Relaxed surfaces of GeSiCo6 (Pmmn)

Miller indices refer to the conventional cell with roughly a = 4.0 Å, b = 5.6 Å, c = 7.9 Å. A slab's termination, or an adsorbate's site, needn't be the most stable one. Unless it was free, the lattice is the bulk crystal's, which may come from another functional.

A (001) slab (24 Co, 4 Ge and 4 Si atoms, net moment 37.2 μB), relaxed in r2SCAN:
32
Lattice="3.9561 0 0 0 5.5946 0 0 0 27.9051" pbc="T T F"
Ge 0.989 1.399 6.842
Co 2.967 2.844 7.103
Co 0.989 4.196 7.098
Co 2.967 5.548 7.103
Co 0.989 0.026 9.041
Co 2.967 1.399 8.957
Co 0.989 2.771 9.041
Si 2.967 4.196 9.013
Co 2.967 0.016 10.941
Co 2.967 2.781 10.941
Si 0.989 1.399 10.998
Co 0.989 4.196 10.953
Co 0.989 0.01 12.919
Co 2.967 1.399 12.942
Co 0.989 2.787 12.919
Ge 2.967 4.196 12.972
Ge 0.989 1.399 14.933
Co 2.967 2.807 14.987
Co 0.989 4.196 14.963
Co 2.967 5.584 14.987
Si 2.967 4.196 16.907
Co 2.967 1.399 16.952
Co 0.989 2.813 16.964
Co 0.989 5.579 16.964
Si 0.989 1.399 18.892
Co 2.967 2.824 18.864
Co 0.989 4.196 18.948
Co 2.967 5.568 18.864
Co 0.989 0.047 20.802
Co 2.967 1.399 20.807
Co 0.989 2.751 20.802
Ge 2.967 4.196 21.063

A (100) slab (36 Co, 6 Ge and 6 Si atoms, net moment 56.3 μB), relaxed in r2SCAN:
48
Lattice="5.5946 0 0 0 7.9232 0 0 0 23.9104" pbc="T T F"
Ge 1.399 1.025 6.786
Co 4.196 0.992 7.026
Si 1.399 4.951 7.024
Co 2.804 6.914 7.002
Co 5.588 6.914 7.002
Co 2.831 3.013 7.104
Co 5.561 3.013 7.104
Co 4.196 4.97 7.057
Co 1.399 6.923 8.894
Co 0.032 1.037 8.973
Co 2.765 1.037 8.973
Co 1.399 2.991 8.96
Si 4.196 2.963 9.008
Co 0.029 4.929 9.031
Co 2.768 4.929 9.031
Ge 4.196 6.958 8.977
Co 4.196 1.022 10.945
Co 0.019 6.894 10.945
Co 2.779 6.894 10.945
Ge 1.399 0.964 10.987
Co 0.004 3.013 10.965
Co 2.793 3.013 10.965
Co 4.196 4.944 10.969
Si 1.399 4.972 11.004
Co 1.399 2.98 12.941
Si 4.196 2.951 12.907
Co 2.801 4.91 12.945
Co 5.591 4.91 12.945
Ge 4.196 6.96 12.924
Co 2.816 1.029 12.965
Co 5.576 1.029 12.965
Co 1.399 6.901 12.965
Ge 1.399 0.966 14.934
Co 2.826 2.994 14.88
Co 5.566 2.994 14.88
Co 4.196 4.932 14.95
Si 1.399 4.96 14.903
Co 2.829 6.886 14.938
Co 5.563 6.886 14.938
Co 4.196 1.001 15.016
Co 0.034 4.91 16.807
Co 2.764 4.91 16.807
Co 0.006 1.009 16.908
Co 2.791 1.009 16.908
Co 1.399 2.953 16.854
Si 4.196 2.972 16.886
Co 1.399 6.931 16.884
Ge 4.196 6.898 17.124

A (011) slab (36 Co, 6 Ge and 6 Si atoms, net moment 55.1 μB), relaxed in r2SCAN:
48
Lattice="3.9561 0 0 0 9.6993 0 0 0 26.6124" pbc="T T F"
Ge 2.967 3.139 6.991
Co 2.967 0.718 7.183
Co 2.967 5.554 7.192
Co 2.967 8.016 7.181
Co 0.989 1.643 8.001
Co 0.989 4.074 8.135
Si 0.989 6.475 8.075
Co 0.989 8.889 8.129
Co 2.967 2.369 9.345
Co 2.967 4.83 9.325
Co 2.967 7.259 9.344
Si 2.967 9.68 9.357
Co 0.989 0.785 10.428
Ge 0.989 3.235 10.417
Co 0.989 5.686 10.398
Co 0.989 8.118 10.401
Co 2.967 1.581 11.623
Co 2.967 3.993 11.628
Ge 2.967 6.438 11.639
Co 2.967 8.905 11.585
Si 0.989 0.002 12.728
Co 0.989 2.397 12.749
Co 0.989 4.827 12.736
Co 0.989 7.317 12.708
Co 2.967 0.811 13.863
Si 2.967 3.207 13.885
Co 2.967 5.591 13.904
Co 2.967 8.081 13.876
Co 0.989 1.628 14.989
Co 0.989 4.003 15.027
Ge 0.989 6.47 14.974
Co 0.989 8.915 14.985
Co 2.967 2.424 16.184
Co 2.967 4.79 16.212
Co 2.967 7.222 16.214
Ge 2.967 9.673 16.196
Co 0.989 0.84 17.267
Si 0.989 3.228 17.255
Co 0.989 5.649 17.268
Co 0.989 8.078 17.288
Co 2.967 4.019 18.484
Si 2.967 6.433 18.537
Co 2.967 8.835 18.478
Co 2.967 1.566 18.612
Co 0.989 2.491 19.43
Co 0.989 4.892 19.432
Co 0.989 7.354 19.42
Ge 0.989 0.07 19.621
